Relaxed surfaces of Zr3GaC (Cmcm)

Miller indices refer to the conventional cell with roughly a = 3.4 Å, b = 11.6 Å, c = 9.1 Å. A slab's termination, or an adsorbate's site, needn't be the most stable one. Unless it was free, the lattice is the bulk crystal's, which may come from another functional.

A (010) slab with N added as an adsorbate (C8Ga8NZr24), relaxed in RPBE with the first 22 atoms held:
41
Lattice="6.8767 0 0 0 9.1034 0 0 0 26.5854" pbc="T T F"
Ga 0 2.276 6.427
Ga 3.438 2.276 6.427
Zr 0 5.038 7.706
Zr 3.438 5.038 7.706
Zr 0 8.617 7.706
Zr 3.438 8.617 7.706
Zr 1.719 2.276 8.627
Zr 5.158 2.276 8.627
C 1.719 4.587 9.097
C 5.158 4.587 9.097
C 1.719 9.068 9.097
C 5.158 9.068 9.097
Zr 1.719 6.828 9.766
Zr 5.158 6.828 9.766
Zr 0 0.401 10.612
Zr 3.438 0.401 10.612
Zr 0 4.151 10.612
Zr 3.438 4.151 10.612
Ga 1.719 2.276 12.019
Ga 5.158 2.276 12.019
Ga 0 6.828 12.067
Ga 3.438 6.828 12.067
Zr 1.698 4.959 13.493
Zr 5.178 4.959 13.493
Zr 1.698 8.695 13.493
Zr 5.178 8.696 13.493
Zr 3.438 2.275 14.277
Zr 0 2.276 14.35
C 3.438 4.563 14.936
C 3.438 9.092 14.936
C 0 0.039 15.044
C 0 4.512 15.044
Zr 3.438 6.828 15.511
Zr 6.876 6.827 15.549
Zr 1.834 0.62 16.402
Zr 5.042 0.622 16.402
Zr 1.834 3.93 16.402
Zr 5.042 3.93 16.402
N 3.438 2.277 16.759
Ga 1.743 6.825 17.68
Ga 5.135 6.828 17.678

A (130) slab with N added as an adsorbate (C8Ga8NZr24), relaxed in RPBE with the first 20 atoms held:
41
Lattice="7.7791 0 0 0 9.1034 0 0 0 23.9681" pbc="T T F"
Ga 2.066 6.828 6.327
Zr 4.976 6.828 6.632
Zr 7.632 4.944 6.652
Zr 7.632 8.711 6.652
C 5.482 0.008 6.881
C 5.482 4.543 6.881
Ga 1.011 2.276 7.215
Zr 3.267 0.423 7.261
Zr 3.267 4.128 7.261
Zr 5.915 2.276 7.384
Ga 0.002 6.828 8.751
Zr 2.909 6.828 9.116
Zr 5.516 4.986 9.193
Zr 5.516 8.669 9.193
C 3.239 0.016 9.495
C 3.239 4.536 9.495
Zr 0.988 0.439 9.686
Zr 0.988 4.112 9.686
Zr 3.72 2.276 9.862
Ga 6.549 2.276 10.108
Ga 5.39 6.828 11.382
Zr 0.469 6.828 11.612
Zr 3.176 4.985 11.765
Zr 3.176 8.67 11.765
C 0.932 4.562 11.994
C 0.932 9.093 11.994
Zr 6.433 0.412 12.264
Zr 1.305 2.276 12.323
Zr 6.433 4.139 12.264
Ga 4.216 2.276 12.638
Zr 6.001 6.828 14.102
Zr 0.895 4.954 14.222
Ga 3.125 6.828 14.226
Zr 0.895 8.701 14.222
C 6.444 4.578 14.53
C 6.443 9.077 14.53
Zr 6.837 2.276 14.945
Zr 4.337 0.522 14.958
Zr 4.336 4.03 14.958
Ga 1.86 2.276 15.112
N 4.917 2.276 15.837

A (130) slab with N added as an adsorbate (C8Ga8NZr24), relaxed in RPBE with the first 20 atoms held:
41
Lattice="7.7791 0 0 0 9.1034 0 0 0 23.9681" pbc="T T F"
Ga 2.066 6.828 6.327
Zr 4.976 6.828 6.632
Zr 7.632 4.944 6.652
Zr 7.632 8.711 6.652
C 5.482 0.008 6.881
C 5.482 4.543 6.881
Ga 1.011 2.276 7.215
Zr 3.267 0.423 7.261
Zr 3.267 4.128 7.261
Zr 5.915 2.276 7.384
Ga 0.002 6.828 8.751
Zr 2.909 6.828 9.116
Zr 5.516 4.986 9.193
Zr 5.516 8.669 9.193
C 3.239 0.016 9.495
C 3.239 4.536 9.495
Zr 0.988 0.439 9.686
Zr 0.988 4.112 9.686
Zr 3.72 2.276 9.862
Ga 6.549 2.276 10.108
Ga 5.436 6.827 11.433
Zr 3.203 4.954 11.756
Zr 0.519 6.828 11.775
Zr 3.203 8.701 11.756
C 0.925 0.01 11.99
C 0.924 4.542 11.989
Zr 6.406 0.465 12.274
Zr 1.265 2.276 12.322
Zr 6.406 4.087 12.274
Ga 4.145 2.277 12.726
N 0.504 6.828 14.138
Ga 3.301 6.827 14.053
Zr 0.901 4.833 14.238
Zr 6.183 6.828 14.173
Zr 0.901 8.822 14.238
C 6.431 0.053 14.575
C 6.431 4.499 14.575
Zr 4.269 0.388 14.819
Zr 4.27 4.163 14.822
Zr 6.881 2.276 14.882
Ga 2.141 2.276 15.218

A (010) slab with CO added as an adsorbate (C9Ga8OZr24), relaxed in RPBE with the first 22 atoms held:
42
Lattice="6.8767 0 0 0 9.1034 0 0 0 26.5854" pbc="T T F"
Ga 0 2.276 6.427
Ga 3.438 2.276 6.427
Zr 0 5.038 7.706
Zr 3.438 5.038 7.706
Zr 0 8.617 7.706
Zr 3.438 8.617 7.706
Zr 1.719 2.276 8.627
Zr 5.158 2.276 8.627
C 1.719 4.587 9.097
C 5.158 4.587 9.097
C 1.719 9.068 9.097
C 5.158 9.068 9.097
Zr 1.719 6.828 9.766
Zr 5.158 6.828 9.766
Zr 0 0.401 10.612
Zr 3.438 0.401 10.612
Zr 0 4.151 10.612
Zr 3.438 4.151 10.612
Ga 1.719 2.276 12.019
Ga 5.158 2.276 12.019
Ga 0 6.828 12.067
Ga 3.438 6.828 12.067
Zr 1.707 4.962 13.483
Zr 5.167 4.959 13.507
Zr 1.707 8.693 13.483
Zr 5.167 8.696 13.507
Zr 3.46 2.276 14.315
Zr 6.866 2.276 14.352
C 3.424 4.574 14.927
C 3.424 9.081 14.927
C 0.013 0.028 15.017
C 0.013 4.523 15.017
Zr 0.003 6.827 15.539
Zr 3.427 6.827 15.518
Zr 1.816 0.566 16.41
Zr 5.071 0.625 16.439
Zr 5.071 3.927 16.439
Zr 1.816 3.985 16.41
C 3.357 2.276 16.927
Ga 1.721 6.828 17.68
Ga 5.133 6.828 17.671
O 4.553 2.276 17.754

A (011) slab with CO added as an adsorbate (C13Ga12OZr36), relaxed in RPBE with the first 34 atoms held:
62
Lattice="6.8767 0 0 0 14.7828 0 0 0 25.061" pbc="T T F"
Zr 0 13.801 6.449
Zr 3.438 13.801 6.449
Zr 1.719 11.145 6.567
Zr 5.158 11.145 6.567
Zr 0 3.107 7.173
Zr 3.438 3.107 7.173
C 1.719 4.523 7.574
C 5.158 4.523 7.574
Ga 1.719 0.857 7.739
Ga 5.158 0.857 7.739
Ga 1.719 8.354 7.708
Ga 5.158 8.354 7.708
C 0 12.006 7.766
C 3.438 12.006 7.766
Zr 0 5.979 8.171
Zr 3.438 5.979 8.171
Zr 1.719 12.895 9.048
Zr 5.158 12.895 9.048
Zr 0 10.165 9.19
Zr 3.438 10.165 9.19
Zr 1.719 3.596 9.791
Zr 5.158 3.596 9.791
Zr 0 0.841 10.059
Zr 3.438 0.841 10.059
Zr 1.719 7.751 10.643
Zr 5.158 7.751 10.643
Ga 0 5.449 11.148
Ga 3.438 5.449 11.148
C 1.719 1.785 11.28
C 5.158 1.785 11.28
C 0 9.177 11.28
C 3.438 9.177 11.28
Ga 0 12.905 11.413
Ga 3.438 12.905 11.413
Zr 1.719 10.608 11.91
Zr 5.158 10.604 11.927
Zr 3.445 2.729 12.506
Zr 6.87 2.729 12.505
Zr 1.719 14.763 12.768
Zr 5.158 14.756 12.766
Zr 3.457 8.209 13.386
Zr 6.858 8.209 13.386
Zr 1.719 5.477 13.494
Zr 5.158 5.451 13.52
Zr 0.003 12.386 14.38
Zr 3.435 12.386 14.38
Ga 1.719 2.71 14.79
C 0.001 6.341 14.813
C 3.437 6.341 14.813
Ga 1.719 10.041 14.813
Ga 5.158 2.744 14.875
Ga 5.158 10.024 14.857
C 1.719 13.842 14.987
C 5.158 13.849 14.978
Zr 3.443 0.471 15.399
Zr 6.872 0.471 15.399
Zr 1.719 7.231 16.034
Zr 5.158 7.196 15.975
Zr 0.071 4.567 16.209
Zr 3.368 4.567 16.209
C 1.72 5.651 17.408
O 1.72 4.386 17.842

A (011) slab with CO added as an adsorbate (C13Ga12OZr36), relaxed in RPBE with the first 34 atoms held:
62
Lattice="6.8767 0 0 0 14.7828 0 0 0 25.061" pbc="T T F"
Zr 0 13.801 6.449
Zr 3.438 13.801 6.449
Zr 1.719 11.145 6.567
Zr 5.158 11.145 6.567
Zr 0 3.107 7.173
Zr 3.438 3.107 7.173
C 1.719 4.523 7.574
C 5.158 4.523 7.574
Ga 1.719 0.857 7.739
Ga 5.158 0.857 7.739
Ga 1.719 8.354 7.708
Ga 5.158 8.354 7.708
C 0 12.006 7.766
C 3.438 12.006 7.766
Zr 0 5.979 8.171
Zr 3.438 5.979 8.171
Zr 1.719 12.895 9.048
Zr 5.158 12.895 9.048
Zr 0 10.165 9.19
Zr 3.438 10.165 9.19
Zr 1.719 3.596 9.791
Zr 5.158 3.596 9.791
Zr 0 0.841 10.059
Zr 3.438 0.841 10.059
Zr 1.719 7.751 10.643
Zr 5.158 7.751 10.643
Ga 0 5.449 11.148
Ga 3.438 5.449 11.148
C 1.719 1.785 11.28
C 5.158 1.785 11.28
C 0 9.177 11.28
C 3.438 9.177 11.28
Ga 0 12.905 11.413
Ga 3.438 12.905 11.413
Zr 1.721 10.604 11.911
Zr 5.156 10.604 11.911
Zr 0 2.726 12.5
Zr 3.438 2.734 12.502
Zr 1.719 14.758 12.77
Zr 5.158 14.758 12.77
Zr 0 8.208 13.378
Zr 3.439 8.213 13.433
Zr 1.731 5.478 13.521
Zr 5.146 5.478 13.521
Zr 0 12.381 14.373
Zr 3.439 12.371 14.388
C 0 6.35 14.701
Ga 1.731 2.696 14.815
Ga 5.146 2.695 14.815
C 3.439 6.373 14.848
Ga 1.693 10.031 14.826
Ga 5.184 10.031 14.826
C 1.72 13.829 14.983
C 5.157 13.829 14.984
Zr 0 0.461 15.397
Zr 3.438 0.461 15.398
Zr 3.438 4.517 16.072
Zr 1.616 7.208 16.078
Zr 5.261 7.208 16.078
Zr 0 4.55 16.157
C 0 6.169 17.483
O 0.001 7.487 17.707

A (130) slab with CO added as an adsorbate (C9Ga8OZr24), relaxed in RPBE with the first 20 atoms held:
42
Lattice="7.7791 0 0 0 9.1034 0 0 0 23.9681" pbc="T T F"
Ga 2.066 6.828 6.327
Zr 4.976 6.828 6.632
Zr 7.632 4.944 6.652
Zr 7.632 8.711 6.652
C 5.482 0.008 6.881
C 5.482 4.543 6.881
Ga 1.011 2.276 7.215
Zr 3.267 0.423 7.261
Zr 3.267 4.128 7.261
Zr 5.915 2.276 7.384
Ga 0.002 6.828 8.751
Zr 2.909 6.828 9.116
Zr 5.516 4.986 9.193
Zr 5.516 8.669 9.193
C 3.239 0.016 9.495
C 3.239 4.536 9.495
Zr 0.988 0.439 9.686
Zr 0.988 4.112 9.686
Zr 3.72 2.276 9.862
Ga 6.549 2.276 10.108
Ga 5.4 6.831 11.383
Zr 0.478 6.822 11.609
Zr 3.182 4.973 11.769
Zr 3.176 8.672 11.76
C 0.932 4.551 12.004
C 0.929 9.093 11.998
Zr 6.446 0.426 12.274
Zr 1.35 2.27 12.325
Zr 6.45 4.122 12.272
Ga 4.236 2.293 12.655
Zr 6.012 6.839 14.111
Zr 0.882 4.944 14.233
Ga 3.123 6.799 14.192
Zr 0.881 8.695 14.221
C 6.441 4.593 14.503
C 6.445 9.098 14.522
Zr 4.237 0.451 14.865
Zr 4.285 4.153 14.92
Zr 6.736 2.263 15.019
Ga 1.903 2.259 15.183
C 4.604 2.096 16.094
O 5.047 3.133 16.754

A (130) slab with CO added as an adsorbate (C9Ga8OZr24), relaxed in RPBE with the first 20 atoms held:
42
Lattice="7.7791 0 0 0 9.1034 0 0 0 23.9681" pbc="T T F"
Ga 2.066 6.828 6.327
Zr 4.976 6.828 6.632
Zr 7.632 4.944 6.652
Zr 7.632 8.711 6.652
C 5.482 0.008 6.881
C 5.482 4.543 6.881
Ga 1.011 2.276 7.215
Zr 3.267 0.423 7.261
Zr 3.267 4.128 7.261
Zr 5.915 2.276 7.384
Ga 0.002 6.828 8.751
Zr 2.909 6.828 9.116
Zr 5.516 4.986 9.193
Zr 5.516 8.669 9.193
C 3.239 0.016 9.495
C 3.239 4.536 9.495
Zr 0.988 0.439 9.686
Zr 0.988 4.112 9.686
Zr 3.72 2.276 9.862
Ga 6.549 2.276 10.108
Ga 5.377 6.834 11.458
Zr 0.487 6.825 11.615
Zr 3.178 8.738 11.73
Zr 3.192 4.932 11.758
C 0.911 4.56 11.988
C 0.903 9.093 11.987
Zr 6.399 0.417 12.285
Zr 1.238 2.27 12.305
Zr 6.407 4.11 12.283
Ga 4.156 2.267 12.837
Ga 3.071 6.852 13.847
Zr 0.901 4.908 14.203
Zr 0.908 8.728 14.212
Zr 6.01 6.82 14.332
C 6.521 4.484 14.547
C 6.502 9.095 14.556
Zr 6.943 2.245 14.825
Zr 4.294 0.188 14.981
Zr 4.348 4.274 14.977
Ga 2.14 2.268 15.126
C 4.203 7.302 15.723
O 4.622 6.108 16.156
